Relaxed crystal structures

MnSnF6 (Fm-3m), relaxed in r2SCAN+U:
{"group": "Fm-3m", "cell": {"a": 8.143}, "sites": [["Mn", "4a", 0, 0, 0], ["Sn", "4b", 0.5, 0.5, 0.5], ["F", "24e", 0.2581, 0, 0]]}

MnRhF6 (P-1), relaxed in r2SCAN+U:
{"group": "P-1", "cell": {"a": 5.401, "b": 7.219, "c": 9.919, "alpha": 89.57, "beta": 89.87, "gamma": 83.75}, "sites": [["Mn", "2i", 0.2473, 0.2496, 0.3745], ["Mn", "2i", 0.252, 0.2517, 0.8757], ["Rh", "2i", 0.2336, 0.7504, 0.3722], ["Rh", "2i", 0.2665, 0.7504, 0.8771], ["F", "2i", 0.0502, 0.1763, 0.2106], ["F", "2i", 0.0565, 0.6745, 0.5384], ["F", "2i", 0.0866, 0.6778, 0.0349], ["F", "2i", 0.0947, 0.1793, 0.7189], ["F", "2i", 0.2376, 0.004, 0.4461], ["F", "2i", 0.2429, 0.495, 0.3005], ["F", "2i", 0.2593, 0.4977, 0.8025], ["F", "2i", 0.2605, 0.0046, 0.9496], ["F", "2i", 0.4079, 0.326, 0.0319], ["F", "2i", 0.4092, 0.8237, 0.2135], ["F", "2i", 0.4479, 0.3176, 0.5395], ["F", "2i", 0.4481, 0.8253, 0.712]]}

Li2MnF4 (I4/mmm), relaxed in PBE:
{"group": "I4/mmm", "cell": {"a": 4.14, "c": 9.207}, "sites": [["Mn", "2a", 0, 0, 0], ["Li", "4d", 0, 0.5, 0.25], ["F", "4c", 0, 0.5, 0], ["F", "4e", 0, 0, 0.2335]]}

Pb2MnF6 (I4/mmm), relaxed in r2SCAN+U:
{"group": "I4/mmm", "cell": {"a": 4.081, "c": 15.538}, "sites": [["Mn", "2a", 0, 0, 0], ["Pb", "4e", 0, 0, 0.3408], ["F", "4c", 0, 0.5, 0], ["F", "4e", 0, 0, 0.135], ["F", "4d", 0, 0.5, 0.25]]}

Pb2MnF6 (Fmm2), relaxed in r2SCAN+U:
{"group": "Fmm2", "cell": {"a": 15.846, "b": 5.808, "c": 5.938}, "sites": [["Mn", "4a", 0, 0, 0], ["Pb", "8d", 0.3426, 0, 0.0753], ["F", "8c", 0, 0.2666, 0.2263], ["F", "8d", 0.1314, 0, 0.9661], ["F", "8b", 0.25, 0.25, 0.2554]]}

Ba2MnF6 (Fm-3m), relaxed in PBE:
{"group": "Fm-3m", "cell": {"a": 8.335}, "sites": [["Mn", "4a", 0, 0, 0], ["Ba", "8c", 0.25, 0.25, 0.25], ["F", "24e", 0.2479, 0, 0]]}

MnAuF5 (C2/c), relaxed in r2SCAN+U:
{"group": "C2/c", "cell": {"a": 8.599, "b": 7.8, "c": 7.759, "beta": 125.41}, "sites": [["Mn", "4a", 0, 0, 0], ["Au", "4b", 0, 0.5, 0], ["F", "4e", 0, 0.0481, 0.25], ["F", "8f", 0.2987, 0.9752, 0.193], ["F", "8f", 0.0261, 0.2526, 0.9625]]}

MnAuF5 (P-1), relaxed in r2SCAN+U:
{"group": "P-1", "cell": {"a": 5.612, "b": 5.107, "c": 3.91, "alpha": 69.71, "beta": 80.25, "gamma": 91.27}, "sites": [["Mn", "1a", 0, 0, 0], ["Au", "1e", 0.5, 0.5, 0], ["F", "1b", 0, 0, 0.5], ["F", "2i", 0.333, 0.2492, 0.8058], ["F", "2i", 0.8126, 0.3392, 0.8887]]}

Pb2MnF6 (Imm2), relaxed in r2SCAN+U:
{"group": "Imm2", "cell": {"a": 4.059, "b": 15.96, "c": 4.198}, "sites": [["Mn", "2a", 0, 0, 0], ["Pb", "4d", 0, 0.3422, 0.1032], ["F", "2a", 0, 0, 0.4865], ["F", "2b", 0, 0.5, 0.4378], ["F", "4d", 0, 0.1308, 0.9475], ["F", "4d", 0, 0.2509, 0.5193]]}

Pb2MnF6 (C2/m), relaxed in r2SCAN:
{"group": "C2/m", "cell": {"a": 16.732, "b": 4.059, "c": 4.115, "beta": 106.76}, "sites": [["Mn", "2a", 0, 0, 0], ["Pb", "4i", 0.3416, 0, 0.4125], ["F", "2b", 0, 0.5, 0], ["F", "2c", 0, 0, 0.5], ["F", "4i", 0.131, 0, 0.1949], ["F", "4i", 0.2534, 0, 0.7621]]}

Pb2MnF6 (C2/m), relaxed in r2SCAN+U:
{"group": "C2/m", "cell": {"a": 16.742, "b": 4.07, "c": 4.129, "beta": 106.91}, "sites": [["Mn", "2a", 0, 0, 0], ["Pb", "4i", 0.3413, 0, 0.4142], ["F", "2b", 0, 0.5, 0], ["F", "2c", 0, 0, 0.5], ["F", "4i", 0.1314, 0, 0.1976], ["F", "4i", 0.2536, 0, 0.7628]]}
